Relaxed structures: P63/mmc Ti2AlC(0001) on Fm-3m TiC(100)

6 cells of Ti2AlC(0001) on 5 of TiC(100), with [11-20] along [011]; the film is strained by +0.2% and −3.6% in the plane and +1.0% along its normal. The learned potential PET-MAD placed the film on the substrate, for up to three pairs of terminations. DFT then relaxed up to 6 Å on each side of the interface, with the rest of the substrate held and the rest of the film rigid, and the same atoms of each slab alone.

The interface (12 Al, 42 C and 54 Ti atoms), relaxed in r2SCAN+rVV10:
108
Lattice="3.0589 0 0 0 15.2945 0 0 0 38.4" pbc="T T F"
C 3.058 0 6.954
C 3.058 3.059 6.954
C 3.058 6.118 6.954
C 3.058 9.177 6.954
C 3.058 12.236 6.954
Ti 1.528 1.53 7.054
Ti 1.528 4.589 7.054
Ti 1.528 7.648 7.054
Ti 1.528 10.707 7.054
Ti 1.528 13.766 7.054
Ti 3.058 0.002 9.144
C 1.528 1.529 9.127
Ti 3.058 3.061 9.144
C 1.528 4.588 9.127
Ti 3.058 6.12 9.144
C 1.528 7.647 9.127
Ti 3.058 9.178 9.144
C 1.528 10.706 9.127
Ti 3.058 12.237 9.144
C 1.528 13.764 9.127
C 3.059 -0.001 11.28
Ti 1.528 1.532 11.288
C 3.059 3.058 11.28
Ti 1.528 4.591 11.288
C 3.059 6.117 11.28
Ti 1.528 7.649 11.288
C 3.059 9.176 11.28
Ti 1.528 10.708 11.288
C 3.059 12.235 11.28
Ti 1.528 13.767 11.288
Ti 0 0.003 13.437
Ti 0 3.056 13.432
Ti 0 6.12 13.43
C 1.53 7.642 13.442
Ti 0 9.164 13.409
C 1.53 10.708 13.44
Ti 0 12.25 13.407
C 1.53 13.772 13.444
C 1.53 1.542 13.492
C 1.53 4.579 13.49
Ti 1.53 10.707 15.488
C 0.001 0.011 15.64
Ti 1.531 1.537 15.587
Ti 1.53 4.582 15.564
C 0.001 6.108 15.637
Ti 1.53 7.659 15.554
C 0.001 9.201 15.587
C 0.001 12.214 15.587
Ti 1.531 13.756 15.555
C 0.001 3.063 15.748
Ti 0.001 9.186 17.62
Ti 0.002 12.229 17.625
Ti 0.001 6.249 17.66
Ti 0.001 15.175 17.666
C 1.531 7.705 17.763
C 1.531 13.708 17.768
Ti 0.003 3.05 17.868
C 1.532 10.7 18.187
C 1.532 1.491 18.367
C 1.533 4.626 18.452
Ti 1.533 13.292 19.941
Ti 1.534 8.078 19.958
Ti 0.004 10.73 20.003
Ti 0.005 0.747 20.111
Ti 0.005 5.407 20.096
Ti 1.534 3.074 20.176
C 0.004 8.989 21.125
C 0.005 14.162 21.123
C 1.534 6.413 21.216
C 1.534 11.575 21.192
C 1.534 1.386 21.38
C 0.005 3.885 21.388
Ti 0.004 7.301 22.332
Ti 1.534 9.832 22.319
Ti 0.004 12.415 22.329
Ti 1.534 14.917 22.359
Ti 0.005 2.201 22.508
Ti 1.534 4.771 22.471
Al 0.004 0.469 24.68
Al 1.533 3.018 24.68
Al 0.004 5.567 24.68
Al 1.533 8.116 24.68
Al 0.004 10.665 24.68
Al 1.533 13.214 24.68
Ti 0.008 2.178 26.942
Ti 1.538 4.727 26.942
Ti 0.008 7.276 26.942
Ti 1.538 9.825 26.942
Ti 0.008 12.375 26.942
Ti 1.538 14.924 26.942
C 1.538 1.334 28.104
C 0.009 3.883 28.104
C 1.538 6.432 28.104
C 0.009 8.981 28.104
C 1.538 11.53 28.104
C 0.009 14.079 28.104
Ti 0.008 0.492 29.276
Ti 1.538 3.041 29.276
Ti 0.008 5.59 29.276
Ti 1.538 8.139 29.276
Ti 0.008 10.688 29.276
Ti 1.538 13.237 29.276
Al 0.013 2.213 31.526
Al 1.542 4.762 31.526
Al 0.013 7.311 31.526
Al 1.542 9.86 31.526
Al 0.013 12.409 31.526
Al 1.542 14.958 31.526

The strained slab of P63/mmc Ti2AlC(0001) alone (12 Al, 12 C and 24 Ti atoms), relaxed in r2SCAN+rVV10:
48
Lattice="3.0589 0 0 0 15.2945 0 0 0 25.6" pbc="T T F"
Ti 0.009 0.542 7.075
Ti 1.538 3.091 7.075
Ti 0.009 5.64 7.075
Ti 1.538 8.189 7.075
Ti 0.009 10.738 7.075
Ti 1.538 13.288 7.075
C 1.538 1.384 8.217
C 0.009 3.933 8.217
C 1.538 6.482 8.217
C 0.009 9.031 8.217
C 1.538 11.581 8.217
C 0.009 14.13 8.217
Ti 0.009 2.228 9.398
Ti 1.538 4.777 9.398
Ti 0.009 7.326 9.398
Ti 1.538 9.876 9.398
Ti 0.009 12.425 9.398
Ti 1.538 14.974 9.398
Al 0.008 0.491 11.679
Al 1.538 3.041 11.679
Al 0.008 5.59 11.679
Al 1.538 8.139 11.679
Al 0.008 10.688 11.679
Al 1.538 13.237 11.679
Ti 0.013 2.201 13.941
Ti 1.542 4.75 13.941
Ti 0.013 7.299 13.941
Ti 1.542 9.848 13.941
Ti 0.013 12.397 13.941
Ti 1.542 14.946 13.941
C 1.543 1.356 15.103
C 0.013 3.905 15.103
C 1.543 6.454 15.103
C 0.013 9.003 15.103
C 1.543 11.552 15.103
C 0.013 14.101 15.103
Ti 0.013 0.514 16.275
Ti 1.542 3.063 16.275
Ti 0.013 5.612 16.275
Ti 1.542 8.162 16.275
Ti 0.013 10.71 16.275
Ti 1.542 13.26 16.275
Al 0.017 2.235 18.525
Al 1.547 4.784 18.525
Al 0.017 7.333 18.525
Al 1.547 9.882 18.525
Al 0.017 12.431 18.525
Al 1.547 14.98 18.525
